Relaxed structures from a DFT study of Ti in place of Al at the 180° domain wall on (21-30) in wurtzite AlN

They can include metastable forms and reference structures, such as a clean host or a free molecule. Learned potentials proposed many of the starting structures, and made any amorphous part.

The defect with the wall at one place (Al107N108Ti, charge +1), relaxed in r2SCAN+rVV10:
216
Lattice="9.9454 0 0 0 8.2116 0 -0.0002 2.931 27.5021" pbc="T T T"
N 2.637 0.24 0.376
N 7.609 0.24 0.377
Al 4.552 0.252 0.389
Al 9.523 0.252 0.391
N 0.15 1.983 0.717
Al 2.066 1.97 0.725
N 5.122 1.984 0.716
Al 7.037 1.97 0.726
N 2.633 5.527 1.398
Al 4.553 5.529 1.412
N 7.606 5.527 1.399
Al 9.526 5.529 1.413
N 0.164 7.278 1.713
Al 2.05 7.272 1.709
N 5.137 7.278 1.712
Al 7.023 7.272 1.71
N 2.648 2.589 2.391
Al 4.538 2.588 2.391
N 7.621 2.589 2.391
Al 9.511 2.588 2.391
N 0.163 4.34 2.729
Al 2.054 4.345 2.726
N 5.135 4.341 2.729
Al 7.026 4.346 2.726
N 2.644 7.866 3.402
Al 4.541 7.868 3.41
N 7.617 7.866 3.403
Al 9.513 7.868 3.411
N 0.158 1.414 3.744
Al 2.056 1.412 3.747
N 5.131 1.414 3.744
Al 7.029 1.412 3.747
N 2.645 4.93 4.42
Al 4.542 4.93 4.424
N 7.618 4.93 4.42
Al 9.514 4.929 4.424
N 0.159 6.689 4.756
Al 2.058 6.69 4.755
N 5.131 6.689 4.756
Al 7.03 6.69 4.756
N 2.645 1.999 5.439
Al 4.544 1.998 5.439
N 7.618 1.999 5.439
Al 9.516 1.998 5.438
N 0.159 3.758 5.775
Al 2.055 3.759 5.77
N 5.132 3.758 5.775
Al 7.028 3.759 5.77
Al 4.542 7.277 6.447
Al 9.515 7.277 6.447
N 2.645 7.274 6.451
N 7.617 7.274 6.45
N 0.158 0.822 6.792
Al 2.054 0.82 6.784
N 5.13 0.822 6.792
Al 7.027 0.82 6.784
N 2.649 4.348 7.465
Al 4.54 4.343 7.468
N 7.621 4.348 7.465
Al 9.512 4.343 7.467
N 0.162 6.099 7.803
Al 2.052 6.101 7.803
N 5.134 6.099 7.804
Al 7.024 6.101 7.803
N 2.651 1.41 8.482
Al 4.537 1.416 8.485
N 7.623 1.41 8.482
Al 9.509 1.416 8.484
N 0.147 3.161 8.795
Al 2.067 3.159 8.782
N 5.119 3.162 8.796
Al 7.039 3.159 8.782
N 2.636 6.705 9.478
Al 4.551 6.719 9.469
N 7.608 6.705 9.477
Al 9.523 6.718 9.466
N 0.151 8.448 9.818
Al 2.066 8.436 9.805
N 5.123 8.448 9.819
Al 7.037 8.437 9.805
Al 0.25 3.77 10.564
N 2.164 3.759 10.569
Al 5.223 3.771 10.566
N 7.137 3.759 10.569
Al 2.738 5.489 10.9
N 4.652 5.502 10.908
Al 7.709 5.489 10.899
N 9.623 5.501 10.904
Al 0.249 9.048 11.587
N 2.168 9.045 11.591
Al 5.222 9.048 11.59
N 7.142 9.045 11.591
Al 2.754 2.578 11.884
N 4.64 2.586 11.906
Al 7.726 2.579 11.884
N 9.612 2.585 11.904
Al 0.268 6.108 12.558
N 2.157 6.108 12.582
Al 5.24 6.108 12.566
N 7.13 6.108 12.582
Al 2.753 7.864 12.904
N 4.644 7.86 12.924
Al 7.724 7.864 12.903
N 9.616 7.858 12.92
Al 0.268 3.174 13.582
N 2.163 3.173 13.596
Al 5.24 3.175 13.588
N 7.137 3.173 13.596
Al 2.756 4.93 13.919
N 4.651 4.934 13.937
Al 7.723 4.931 13.919
N 9.622 4.933 13.928
Al 0.269 8.449 14.595
N 2.164 8.447 14.615
Al 5.242 8.45 14.604
N 7.138 8.448 14.614
Al 2.757 1.995 14.932
Al 7.723 1.996 14.934
N 9.623 1.995 14.945
N 4.653 1.998 14.951
Al 0.278 5.537 15.584
N 2.167 5.518 15.63
Al 5.24 5.522 15.615
N 7.14 5.52 15.626
Al 2.761 7.281 15.957
N 4.655 7.278 15.97
Al 7.724 7.28 15.957
N 9.627 7.278 15.97
Al 0.279 2.556 16.618
N 2.169 2.584 16.644
Al 5.242 2.578 16.636
N 7.141 2.581 16.643
Al 2.772 4.336 16.951
N 4.662 4.346 16.988
Al 7.691 4.34 16.961
N 9.618 4.336 16.95
Al 0.28 7.889 17.636
N 2.169 7.864 17.663
Al 5.243 7.865 17.654
N 7.143 7.865 17.66
Al 2.765 9.626 17.998
N 4.657 9.623 18.001
Al 7.725 9.626 17.998
N 9.629 9.633 18.001
Ti 0.232 4.931 18.678
N 2.161 4.93 18.677
Al 5.25 4.929 18.678
N 7.169 4.929 18.678
Al 2.773 6.718 19.025
N 4.663 6.688 19.018
Al 7.692 6.708 19.023
N 9.619 6.728 19.026
Al 0.281 10.174 19.702
N 2.17 10.207 19.695
Al 5.243 10.202 19.698
N 7.143 10.204 19.695
N 4.662 3.759 20.031
Al 2.772 3.74 20.059
Al 7.692 3.746 20.052
N 9.619 3.735 20.061
N 2.169 7.275 20.711
Al 5.242 7.277 20.725
N 7.141 7.276 20.715
Al 0.279 7.291 20.755
Al 2.762 9.037 21.066
N 4.655 9.036 21.051
Al 7.724 9.037 21.065
N 9.625 9.037 21.059
N 2.168 4.342 21.727
Al 5.24 4.344 21.743
N 7.14 4.343 21.731
Al 0.278 4.346 21.777
Al 2.76 6.103 22.081
N 4.654 6.102 22.067
Al 7.724 6.103 22.081
N 9.625 6.101 22.068
N 2.165 9.622 22.746
N 7.138 9.622 22.747
Al 0.268 9.623 22.768
Al 5.239 9.622 22.759
Al 2.758 3.167 23.097
N 4.652 3.171 23.082
Al 7.724 3.169 23.097
N 9.622 3.17 23.091
Al 0.266 6.691 23.78
N 2.163 6.686 23.759
Al 5.239 6.69 23.773
N 7.137 6.686 23.76
Al 2.755 8.444 24.109
N 4.65 8.447 24.1
Al 7.725 8.444 24.109
N 9.622 8.446 24.102
Al 0.267 3.755 24.801
N 2.157 3.76 24.774
Al 5.238 3.756 24.793
N 7.13 3.76 24.775
Al 2.754 5.513 25.13
N 4.644 5.512 25.113
Al 7.725 5.513 25.131
N 9.616 5.511 25.115
Al 0.267 9.04 25.813
N 2.153 9.033 25.791
Al 5.24 9.04 25.81
N 7.126 9.034 25.791
Al 2.736 10.782 26.108
N 4.655 10.786 26.105
Al 7.707 10.783 26.109
N 9.627 10.784 26.109
Al 0.251 6.13 26.797
N 2.165 6.117 26.788
Al 5.223 6.13 26.795
N 7.138 6.118 26.789
Al 2.737 7.848 27.13
Al 7.709 7.849 27.131
N 4.65 7.861 27.127
N 9.623 7.86 27.128

The defect with the wall at one place (Al107N108Ti, charge +1), relaxed in r2SCAN+rVV10:
216
Lattice="9.9454 0 0 0 8.2116 0 -0.0002 2.931 27.5021" pbc="T T T"
N 2.649 0.24 0.375
N 7.621 0.24 0.375
Al 4.562 0.252 0.372
Al 9.535 0.252 0.37
N 0.162 1.983 0.711
Al 2.077 1.971 0.706
N 5.133 1.984 0.715
Al 7.048 1.97 0.707
N 2.643 5.527 1.397
Al 4.563 5.53 1.396
N 7.617 5.527 1.398
Al 9.536 5.53 1.393
N 0.173 7.279 1.71
Al 2.06 7.272 1.691
N 5.145 7.279 1.713
Al 7.031 7.272 1.691
N 2.655 2.59 2.388
Al 4.545 2.589 2.373
N 7.628 2.59 2.389
Al 9.517 2.59 2.364
N 0.169 4.34 2.727
Al 2.061 4.345 2.709
N 5.141 4.342 2.73
Al 7.031 4.346 2.71
N 2.648 7.866 3.402
Al 4.544 7.868 3.395
N 7.621 7.866 3.403
Al 9.516 7.868 3.389
N 0.163 1.415 3.734
Al 2.062 1.412 3.726
N 5.134 1.415 3.743
Al 7.029 1.411 3.725
N 2.646 4.929 4.42
Al 4.543 4.931 4.41
N 7.621 4.929 4.421
Al 9.516 4.93 4.402
Al 2.062 6.689 4.74
Al 7.028 6.689 4.739
N 0.161 6.688 4.751
N 5.132 6.691 4.758
N 2.645 2.002 5.432
Al 4.544 2.004 5.421
N 7.617 2 5.436
Al 9.507 2.018 5.39
N 0.158 3.76 5.776
Al 2.06 3.762 5.763
N 5.13 3.76 5.776
Al 7.023 3.762 5.763
Al 9.505 7.249 6.425
N 2.643 7.274 6.449
Al 4.543 7.271 6.442
N 7.615 7.277 6.45
N 0.167 0.817 6.755
Al 2.093 0.821 6.767
N 5.122 0.827 6.794
Al 7.012 0.818 6.757
Al 9.504 4.371 7.441
N 2.641 4.347 7.466
Al 4.541 4.347 7.46
N 7.615 4.346 7.469
N 0.156 6.114 7.807
Al 2.059 6.107 7.803
N 5.127 6.104 7.808
Al 7.019 6.108 7.804
N 2.614 1.411 8.484
Al 4.535 1.411 8.484
N 7.622 1.412 8.483
Ti 9.552 1.412 8.484
N 0.166 3.211 8.832
Al 2.092 3.19 8.829
N 5.121 3.169 8.824
Al 7.011 3.2 8.831
N 2.641 6.685 9.5
Al 4.541 6.683 9.504
N 7.614 6.689 9.501
Al 9.503 6.656 9.508
N 5.121 8.452 9.837
N 0.167 8.427 9.867
Al 2.092 8.439 9.858
Al 7.011 8.433 9.866
N 2.643 3.758 10.521
Al 4.542 3.759 10.531
N 7.615 3.757 10.517
Al 9.505 3.772 10.56
N 0.159 5.519 10.865
Al 2.06 5.518 10.871
N 5.129 5.518 10.857
Al 7.022 5.519 10.872
N 2.645 9.036 11.536
Al 4.544 9.037 11.549
N 7.617 9.035 11.533
Al 9.506 9.039 11.583
N 0.159 2.583 11.874
Al 2.06 2.584 11.887
N 5.13 2.584 11.873
Al 7.024 2.585 11.887
N 2.646 6.104 12.552
Al 4.545 6.103 12.565
N 7.619 6.104 12.552
Al 9.517 6.105 12.574
N 0.163 7.863 12.897
Al 2.06 7.862 12.903
N 5.133 7.864 12.888
Al 7.026 7.861 12.903
N 2.647 3.168 13.566
Al 4.545 3.171 13.578
N 7.622 3.168 13.565
Al 9.518 3.172 13.585
N 0.163 4.928 13.908
Al 2.06 4.926 13.915
N 5.135 4.929 13.906
Al 7.03 4.926 13.915
Al 4.546 8.449 14.598
Al 9.518 8.449 14.607
N 2.655 8.453 14.581
N 7.628 8.453 14.58
N 0.169 1.993 14.921
Al 2.059 1.995 14.936
N 5.141 1.994 14.919
Al 7.03 1.995 14.936
N 2.659 5.515 15.597
Al 4.545 5.522 15.616
N 7.632 5.515 15.597
Al 9.518 5.522 15.619
N 0.157 7.266 15.914
Al 2.078 7.264 15.915
N 5.129 7.268 15.911
Al 7.048 7.264 15.914
N 2.647 2.599 16.595
Al 4.562 2.612 16.6
N 7.62 2.599 16.594
Al 9.534 2.612 16.603
N 0.162 4.342 16.934
Al 2.076 4.33 16.937
N 5.134 4.342 16.933
Al 7.048 4.33 16.936
Al 0.261 7.876 17.699
N 2.176 7.865 17.685
Al 5.233 7.876 17.697
N 7.148 7.864 17.684
Al 2.748 9.595 18.034
N 4.663 9.608 18.024
Al 7.719 9.594 18.033
N 9.635 9.607 18.025
Al 0.259 4.942 18.72
N 2.179 4.94 18.707
Al 5.231 4.942 18.72
N 7.152 4.939 18.706
Al 2.762 6.685 19.017
N 4.648 6.691 19.02
Al 7.734 6.685 19.017
N 9.62 6.691 19.021
Al 0.274 10.212 19.699
N 2.164 10.214 19.699
Al 5.247 10.212 19.699
N 7.137 10.213 19.699
Al 2.759 3.758 20.034
N 4.65 3.753 20.037
Al 7.731 3.758 20.034
N 9.622 3.753 20.038
Al 0.272 7.281 20.719
N 2.168 7.279 20.711
Al 5.245 7.281 20.718
N 7.141 7.279 20.71
Al 2.756 9.036 21.055
N 4.654 9.038 21.052
Al 7.729 9.036 21.055
N 9.626 9.038 21.052
Al 0.271 4.342 21.732
N 2.167 4.343 21.728
Al 5.243 4.342 21.732
N 7.14 4.343 21.728
Al 2.755 6.103 22.064
N 4.654 6.102 22.064
Al 7.728 6.103 22.064
N 9.626 6.102 22.064
Al 0.269 9.623 22.747
N 2.167 9.623 22.747
Al 5.241 9.623 22.747
N 7.14 9.623 22.747
Al 2.757 3.171 23.078
N 4.653 3.171 23.083
Al 7.73 3.171 23.078
N 9.626 3.171 23.083
Al 0.27 6.689 23.755
N 2.168 6.687 23.759
Al 5.243 6.689 23.756
N 7.14 6.687 23.759
Al 2.758 8.445 24.092
N 4.654 8.447 24.101
Al 7.731 8.444 24.092
N 9.627 8.446 24.1
Al 0.273 3.755 24.776
N 2.164 3.76 24.774
Al 5.245 3.756 24.776
N 7.136 3.76 24.773
Al 2.761 5.513 25.111
N 4.651 5.512 25.112
Al 7.733 5.513 25.111
N 9.623 5.512 25.111
Al 0.276 9.04 25.793
N 2.162 9.034 25.791
Al 5.248 9.04 25.794
N 7.134 9.034 25.791
Al 2.746 10.783 26.09
N 4.666 10.786 26.105
Al 7.718 10.783 26.09
N 9.638 10.785 26.104
Al 0.262 6.131 26.775
N 2.177 6.118 26.786
Al 5.233 6.131 26.777
N 7.149 6.117 26.786
Al 2.748 7.849 27.113
Al 7.719 7.849 27.113
N 4.662 7.861 27.127
N 9.634 7.86 27.126

The defect with the wall at one place (Al107N108Ti, charge +1), relaxed in r2SCAN+rVV10:
216
Lattice="9.9454 0 0 0 8.2116 0 -0.0002 2.931 27.5021" pbc="T T T"
N 2.642 0.24 0.374
N 7.615 0.24 0.374
Al 4.556 0.252 0.378
Al 9.529 0.252 0.379
N 0.155 1.982 0.714
Al 2.07 1.97 0.715
N 5.127 1.982 0.714
Al 7.042 1.97 0.715
N 2.639 5.527 1.396
Al 4.559 5.529 1.401
N 7.611 5.527 1.396
Al 9.531 5.529 1.401
N 0.169 7.278 1.709
Al 2.055 7.272 1.698
N 5.142 7.278 1.71
Al 7.028 7.272 1.698
N 2.653 2.589 2.388
Al 4.543 2.587 2.38
N 7.625 2.589 2.388
Al 9.515 2.587 2.379
N 0.167 4.34 2.725
Al 2.058 4.345 2.715
N 5.14 4.34 2.726
Al 7.031 4.345 2.715
N 2.649 7.866 3.4
Al 4.545 7.868 3.399
N 7.621 7.866 3.4
Al 9.517 7.868 3.399
N 0.163 1.413 3.74
Al 2.06 1.411 3.735
N 5.135 1.414 3.741
Al 7.033 1.411 3.735
N 2.65 4.93 4.416
Al 4.545 4.929 4.413
N 7.622 4.93 4.417
Al 9.518 4.929 4.411
Al 2.061 6.689 4.744
Al 7.034 6.69 4.745
N 0.163 6.689 4.753
N 5.135 6.689 4.754
N 2.649 1.999 5.436
Al 4.547 1.998 5.428
N 7.621 1.999 5.436
Al 9.52 1.998 5.426
N 0.163 3.757 5.769
Al 2.059 3.758 5.757
N 5.135 3.758 5.772
Al 7.031 3.758 5.758
N 2.648 7.274 6.448
Al 4.545 7.276 6.437
N 7.621 7.274 6.448
Al 9.518 7.276 6.435
N 0.161 0.822 6.789
Al 2.058 0.819 6.772
N 5.134 0.822 6.79
Al 7.03 0.82 6.773
N 2.652 4.348 7.461
Al 4.543 4.343 7.457
N 7.624 4.347 7.462
Al 9.514 4.343 7.45
N 0.164 6.097 7.8
Al 2.055 6.1 7.793
N 5.137 6.099 7.802
Al 7.026 6.1 7.793
N 2.655 1.409 8.479
Al 4.541 1.415 8.476
N 7.625 1.41 8.481
Al 9.511 1.415 8.472
N 0.152 3.161 8.785
Al 2.075 3.157 8.767
N 5.119 3.163 8.796
Al 7.039 3.159 8.77
N 2.639 6.701 9.477
Al 4.555 6.718 9.462
N 7.609 6.704 9.476
Al 9.521 6.718 9.454
N 0.155 8.445 9.81
Al 2.073 8.433 9.793
N 5.123 8.449 9.819
Al 7.036 8.435 9.796
Al 0.258 3.791 10.529
N 2.164 3.76 10.567
Al 5.225 3.775 10.559
N 7.141 3.762 10.563
Al 2.746 5.492 10.899
N 4.657 5.504 10.909
Al 7.706 5.495 10.899
N 9.625 5.505 10.909
Al 0.257 9.021 11.573
N 2.169 9.044 11.589
Al 5.224 9.042 11.59
N 7.146 9.041 11.588
Al 2.77 2.57 11.86
N 4.649 2.587 11.908
Al 7.693 2.575 11.873
N 9.605 2.577 11.868
Al 0.278 6.133 12.551
N 2.161 6.109 12.583
Al 5.241 6.109 12.57
N 7.133 6.111 12.582
Al 2.761 7.868 12.914
N 4.648 7.861 12.925
Al 7.721 7.867 12.915
N 9.618 7.87 12.925
Ti 0.23 3.176 13.6
N 2.157 3.172 13.597
Al 5.247 3.174 13.6
N 7.166 3.172 13.595
N 4.659 4.931 13.938
Al 7.689 4.95 13.944
Al 2.769 4.96 13.945
N 9.616 4.972 13.947
Al 0.279 8.415 14.626
N 2.167 8.447 14.616
Al 5.241 8.442 14.621
N 7.14 8.444 14.616
N 4.66 2 14.95
Al 2.769 1.981 14.978
Al 7.688 1.988 14.97
N 9.616 1.977 14.981
N 2.167 5.517 15.632
Al 5.239 5.518 15.644
N 7.139 5.518 15.635
Al 0.278 5.532 15.675
Al 2.76 7.279 15.986
N 4.653 7.277 15.971
Al 7.722 7.278 15.985
N 9.623 7.279 15.98
N 2.167 2.583 16.647
Al 0.277 2.588 16.698
Al 5.239 2.586 16.663
N 7.139 2.584 16.651
Al 2.76 4.345 17.001
N 4.653 4.344 16.987
Al 7.723 4.344 17.001
N 9.625 4.342 16.988
Al 0.269 7.865 17.687
N 2.164 7.863 17.665
Al 5.24 7.863 17.677
N 7.138 7.863 17.666
Al 2.757 9.619 18.02
N 4.652 9.623 18.002
Al 7.722 9.62 18.02
N 9.622 9.621 18.012
Al 0.266 4.932 18.701
N 2.163 4.93 18.678
Al 5.239 4.931 18.693
N 7.137 4.93 18.68
Al 2.753 6.689 19.032
N 4.65 6.689 19.018
Al 7.724 6.689 19.032
N 9.622 6.689 19.021
Al 0.266 10.209 19.718
N 2.162 10.209 19.697
Al 5.238 10.209 19.709
N 7.135 10.209 19.698
Al 2.752 3.757 20.046
N 4.649 3.757 20.033
Al 7.723 3.756 20.046
N 9.621 3.756 20.036
Al 0.264 7.276 20.726
N 2.162 7.276 20.712
Al 5.237 7.276 20.723
N 7.134 7.276 20.713
Al 2.751 9.035 21.062
N 4.648 9.035 21.051
Al 7.722 9.035 21.063
N 9.62 9.034 21.054
Al 0.264 4.343 21.739
N 2.161 4.343 21.727
Al 5.236 4.343 21.737
N 7.133 4.343 21.727
Al 2.75 6.102 22.075
N 4.647 6.102 22.065
Al 7.722 6.102 22.075
N 9.62 6.101 22.067
N 2.161 9.622 22.746
N 7.133 9.622 22.746
Al 0.262 9.621 22.756
Al 5.235 9.622 22.754
Al 2.751 3.17 23.086
N 4.647 3.171 23.081
Al 7.723 3.17 23.086
N 9.62 3.17 23.082
Al 0.263 6.689 23.765
N 2.161 6.686 23.759
Al 5.236 6.689 23.764
N 7.133 6.687 23.76
Al 2.752 8.444 24.1
N 4.647 8.446 24.099
Al 7.724 8.444 24.101
N 9.62 8.446 24.101
Al 0.265 3.755 24.784
N 2.156 3.76 24.772
Al 5.238 3.755 24.783
N 7.129 3.76 24.773
Al 2.754 5.513 25.12
N 4.644 5.511 25.112
Al 7.726 5.513 25.12
N 9.616 5.511 25.112
Al 0.268 9.04 25.802
N 2.154 9.034 25.79
Al 5.241 9.04 25.801
N 7.127 9.034 25.79
Al 2.738 10.783 26.098
N 4.658 10.785 26.103
Al 7.71 10.783 26.098
N 9.63 10.785 26.103
Al 0.254 6.13 26.785
N 2.169 6.118 26.786
Al 5.226 6.13 26.785
N 7.141 6.117 26.787
Al 2.74 7.849 27.12
Al 7.712 7.849 27.12
N 4.654 7.86 27.125
N 9.627 7.86 27.125

The defect with the wall at one place (Al107N108Ti, charge +1), relaxed in r2SCAN+rVV10:
216
Lattice="9.9454 0 0 0 8.2116 0 -0.0002 2.931 27.5021" pbc="T T T"
N 2.642 0.24 0.374
N 7.615 0.24 0.374
Al 4.557 0.252 0.379
Al 9.529 0.251 0.379
N 0.155 1.983 0.713
Al 2.07 1.97 0.714
N 5.128 1.983 0.713
Al 7.043 1.97 0.714
N 2.639 5.527 1.396
Al 4.559 5.529 1.401
N 7.612 5.527 1.396
Al 9.532 5.529 1.401
N 0.17 7.278 1.709
Al 2.056 7.272 1.698
N 5.142 7.278 1.71
Al 7.028 7.272 1.698
N 2.653 2.59 2.387
Al 4.543 2.588 2.379
N 7.626 2.59 2.387
Al 9.516 2.588 2.378
N 0.168 4.34 2.726
Al 2.059 4.345 2.716
N 5.14 4.34 2.727
Al 7.031 4.345 2.716
N 2.649 7.865 3.4
Al 4.546 7.867 3.4
N 7.622 7.866 3.4
Al 9.518 7.867 3.399
N 0.164 1.413 3.738
Al 2.061 1.411 3.734
N 5.136 1.414 3.739
Al 7.033 1.411 3.734
N 2.65 4.93 4.418
Al 4.546 4.93 4.414
N 7.623 4.93 4.418
Al 9.519 4.93 4.412
Al 2.062 6.69 4.745
Al 7.034 6.69 4.745
N 0.163 6.689 4.754
N 5.136 6.69 4.755
N 2.65 1.999 5.432
Al 4.547 1.998 5.424
N 7.623 1.999 5.432
Al 9.52 1.997 5.423
N 0.164 3.756 5.769
Al 2.062 3.757 5.761
N 5.136 3.756 5.772
Al 7.033 3.757 5.76
Al 4.548 7.277 6.441
N 7.622 7.277 6.449
Al 9.52 7.276 6.439
N 2.649 7.277 6.45
N 0.163 0.825 6.785
Al 2.059 0.825 6.772
N 5.135 0.825 6.787
Al 7.031 0.825 6.771
Al 9.518 4.345 7.444
N 2.648 4.341 7.466
Al 4.545 4.345 7.452
N 7.621 4.341 7.464
N 0.161 6.1 7.803
Al 2.058 6.098 7.787
N 5.133 6.101 7.806
Al 7.029 6.099 7.786
N 2.652 1.415 8.477
Al 4.544 1.41 8.472
N 7.624 1.415 8.477
Al 9.515 1.409 8.468
N 0.165 3.166 8.812
Al 2.057 3.167 8.809
N 5.136 3.167 8.818
Al 7.023 3.167 8.802
N 2.653 6.686 9.496
Al 4.54 6.695 9.492
N 7.626 6.689 9.494
Al 9.511 6.695 9.485
N 0.153 8.438 9.803
Al 2.077 8.435 9.785
N 5.12 8.442 9.811
Al 7.039 8.437 9.786
Al 9.51 3.805 10.444
N 2.639 3.767 10.496
Al 4.558 3.789 10.477
N 7.607 3.775 10.488
N 0.152 5.517 10.833
Al 2.074 5.502 10.816
N 5.123 5.518 10.835
Al 7.035 5.512 10.815
Al 0.259 9.02 11.565
N 2.166 9.035 11.583
Al 5.226 9.042 11.58
N 7.143 9.035 11.58
Al 2.76 2.544 11.898
N 4.667 2.571 11.926
Al 7.669 2.559 11.899
N 9.62 2.56 11.889
Al 0.257 6.142 12.59
N 2.169 6.112 12.607
Al 5.224 6.117 12.606
N 7.147 6.115 12.602
Al 2.762 7.859 12.91
N 4.645 7.865 12.922
Al 7.723 7.862 12.91
N 9.614 7.876 12.924
Ti 0.23 3.176 13.592
N 2.157 3.172 13.598
Al 5.247 3.173 13.596
N 7.159 3.176 13.598
N 4.653 4.926 13.94
Al 2.768 4.96 13.941
Al 7.689 4.952 13.94
N 9.607 4.97 13.949
Al 0.279 8.421 14.625
N 2.167 8.449 14.613
Al 5.24 8.447 14.62
N 7.139 8.447 14.612
Al 2.77 1.98 14.983
N 4.66 2.003 14.953
Al 7.689 1.988 14.972
N 9.616 1.98 14.98
N 2.166 5.514 15.632
Al 5.239 5.517 15.648
N 7.137 5.516 15.636
Al 0.277 5.532 15.678
Al 2.758 7.278 15.983
N 4.653 7.277 15.969
Al 7.72 7.279 15.982
N 9.622 7.279 15.978
N 2.166 2.583 16.649
Al 0.276 2.588 16.697
Al 5.239 2.586 16.664
N 7.139 2.585 16.652
Al 2.759 4.345 17.002
N 4.652 4.344 16.988
Al 7.722 4.345 17.002
N 9.623 4.343 16.99
Al 0.268 7.865 17.685
N 2.164 7.862 17.663
Al 5.24 7.863 17.676
N 7.137 7.863 17.664
Al 2.756 9.619 18.021
N 4.651 9.622 18.003
Al 7.722 9.62 18.02
N 9.621 9.621 18.012
Al 0.266 4.932 18.701
N 2.162 4.93 18.68
Al 5.239 4.931 18.695
N 7.137 4.93 18.681
Al 2.753 6.689 19.031
N 4.649 6.69 19.018
Al 7.723 6.69 19.032
N 9.621 6.69 19.02
Al 0.265 10.209 19.718
N 2.162 10.209 19.698
Al 5.237 10.209 19.71
N 7.135 10.209 19.698
Al 2.752 3.756 20.046
N 4.648 3.756 20.034
Al 7.723 3.756 20.047
N 9.621 3.756 20.036
Al 0.264 7.276 20.725
N 2.161 7.276 20.712
Al 5.237 7.276 20.723
N 7.134 7.276 20.713
Al 2.751 9.035 21.062
N 4.648 9.035 21.052
Al 7.722 9.035 21.063
N 9.62 9.034 21.055
Al 0.263 4.343 21.739
N 2.161 4.343 21.727
Al 5.236 4.343 21.737
N 7.133 4.344 21.728
Al 2.75 6.102 22.075
N 4.647 6.102 22.066
Al 7.722 6.102 22.075
N 9.62 6.101 22.067
N 2.161 9.622 22.746
N 7.133 9.622 22.747
Al 0.262 9.621 22.756
Al 5.235 9.622 22.755
Al 2.751 3.17 23.086
N 4.647 3.171 23.081
Al 7.723 3.17 23.086
N 9.619 3.17 23.082
Al 0.263 6.689 23.765
N 2.161 6.687 23.759
Al 5.236 6.689 23.764
N 7.133 6.687 23.76
Al 2.752 8.444 24.101
N 4.647 8.446 24.1
Al 7.724 8.444 24.101
N 9.62 8.446 24.101
Al 0.266 3.755 24.784
N 2.157 3.76 24.773
Al 5.238 3.755 24.783
N 7.129 3.76 24.773
Al 2.754 5.513 25.12
N 4.644 5.511 25.111
Al 7.726 5.513 25.12
N 9.616 5.511 25.112
Al 0.269 9.04 25.802
N 2.155 9.034 25.79
Al 5.241 9.04 25.801
N 7.127 9.034 25.791
Al 2.738 10.783 26.098
N 4.658 10.785 26.103
Al 7.71 10.783 26.098
N 9.63 10.785 26.104
Al 0.254 6.13 26.784
N 2.169 6.118 26.786
Al 5.227 6.13 26.784
N 7.142 6.118 26.786
Al 2.741 7.849 27.121
Al 7.713 7.849 27.121
N 4.655 7.86 27.125
N 9.627 7.86 27.125
